Relaxed surfaces of SbGa8In9Cu18O36 (P-3m1)

Miller indices refer to the conventional cell with roughly a = 9.4 Å, c = 11.6 Å. A slab's termination, or an adsorbate's site, needn't be the most stable one. Unless it was free, the lattice is the bulk crystal's, which may come from another functional.

A (10-10) slab (36 Cu, 16 Ga, 18 In, 72 O and 2 Sb atoms), relaxed in r2SCAN with the first 66 atoms held:
144
Lattice="9.5072 0 0 0 11.5335 0 0 0 30.0035" pbc="T T F"
O 4.754 4.792 11.508
Cu 4.754 2.956 11.557
O 1.577 1.113 11.735
O 4.754 1.127 11.735
O 7.931 1.113 11.735
Cu 1.55 2.947 11.72
Cu 7.957 2.947 11.72
O 1.559 4.777 11.725
O 7.949 4.777 11.725
O 2.968 6.741 12.539
O 6.539 6.741 12.539
O 0 6.702 12.645
Cu 0 8.55 12.644
Cu 3.011 8.578 12.563
Cu 6.497 8.578 12.563
O 0 10.391 12.661
O 3.165 10.407 12.652
O 6.342 10.407 12.652
In 1.581 0 13.569
In 4.754 0 13.569
In 7.926 0 13.569
Ga 1.513 5.767 13.569
Sb 4.754 5.767 13.569
Ga 7.995 5.767 13.569
O 0 1.142 14.478
O 3.165 1.127 14.486
O 6.342 1.127 14.486
Cu 0 2.983 14.495
O 0 4.832 14.493
Cu 3.011 2.956 14.576
Cu 6.497 2.956 14.576
O 2.968 4.792 14.6
O 6.539 4.792 14.6
O 1.559 6.756 15.414
O 7.949 6.756 15.414
Cu 1.55 8.586 15.419
Cu 7.957 8.586 15.419
O 1.577 10.421 15.404
O 4.754 10.407 15.403
O 7.931 10.421 15.404
O 4.754 6.741 15.631
Cu 4.754 8.578 15.582
In 0 0.029 16.314
In 3.168 0 16.316
In 6.34 0 16.316
Ga 0 5.832 16.314
Ga 3.133 5.767 16.376
Ga 6.374 5.767 16.376
O 1.59 1.142 17.232
O 4.754 1.113 17.238
O 7.917 1.142 17.232
Cu 1.576 2.983 17.223
Cu 7.932 2.983 17.223
O 1.576 4.832 17.224
O 7.931 4.832 17.224
Cu 4.754 2.947 17.268
O 4.754 4.777 17.259
O 3.177 6.702 18.148
O 6.33 6.702 18.148
O 0 6.756 18.113
Cu 0 8.586 18.104
Cu 3.178 8.55 18.149
Cu 6.329 8.55 18.149
O 0 10.421 18.134
O 3.163 10.391 18.14
O 6.344 10.391 18.14
O 0 10.375 6.995
O 3.173 10.411 6.974
O 6.335 10.411 6.974
Cu 0 8.559 7.32
Cu 3.166 8.598 7.315
Cu 6.341 8.598 7.315
O 0 6.714 7.476
O 3.161 6.762 7.502
O 6.346 6.762 7.502
In 1.583 11.351 7.899
In 4.754 11.377 7.895
In 7.924 11.351 7.899
Ga 1.575 6.01 8.329
Ga 7.932 6.01 8.329
Ga 4.754 6.083 8.332
O 0 1.089 8.766
O 3.163 1.108 8.769
O 6.344 1.108 8.769
Cu 0 2.932 9.042
Cu 3.144 2.952 9.038
Cu 6.363 2.952 9.038
O 0 4.784 9.117
O 3.125 4.812 9.086
O 6.383 4.812 9.086
O 1.589 10.453 9.865
O 4.754 10.476 9.857
O 7.919 10.453 9.865
Cu 1.565 8.621 10.02
Cu 4.754 8.647 9.992
Cu 7.943 8.621 10.02
O 1.549 6.775 10.077
O 4.754 6.815 10.085
O 7.958 6.775 10.077
In 0 0.032 10.752
In 3.167 0.054 10.75
In 6.34 0.054 10.75
Ga 3.112 5.737 10.832
Ga 6.395 5.737 10.832
Ga 0 5.709 10.89
Ga 4.754 5.74 18.933
Ga 1.597 5.792 18.971
Ga 7.91 5.792 18.971
In 4.754 11.436 19.126
In 1.579 11.502 19.122
In 7.928 11.502 19.122
O 3.179 4.687 19.698
O 6.328 4.687 19.698
Cu 3.191 2.858 19.816
Cu 6.316 2.858 19.816
O 0 4.883 19.95
O 3.184 1.037 20.017
O 6.323 1.037 20.017
O 0 1.123 20.019
Cu 0 2.991 19.998
O 4.754 6.676 20.692
O 1.809 6.758 20.672
O 7.698 6.758 20.672
Cu 4.754 8.541 20.784
Cu 1.774 8.607 20.756
Cu 7.733 8.607 20.756
O 1.59 10.425 21.077
O 4.754 10.379 21.107
O 7.917 10.425 21.077
Ga 3.239 5.472 21.432
Ga 6.269 5.472 21.432
Sb 0 5.829 21.86
In 3.175 0.127 21.977
In 6.332 0.127 21.977
In 0 0.157 21.963
O 1.719 4.688 22.293
O 4.754 4.734 22.312
O 7.788 4.688 22.293
Cu 1.681 2.866 22.501
Cu 4.754 2.898 22.533
Cu 7.826 2.866 22.501
O 1.591 1.073 22.909
O 4.754 1.087 22.9
O 7.916 1.073 22.909
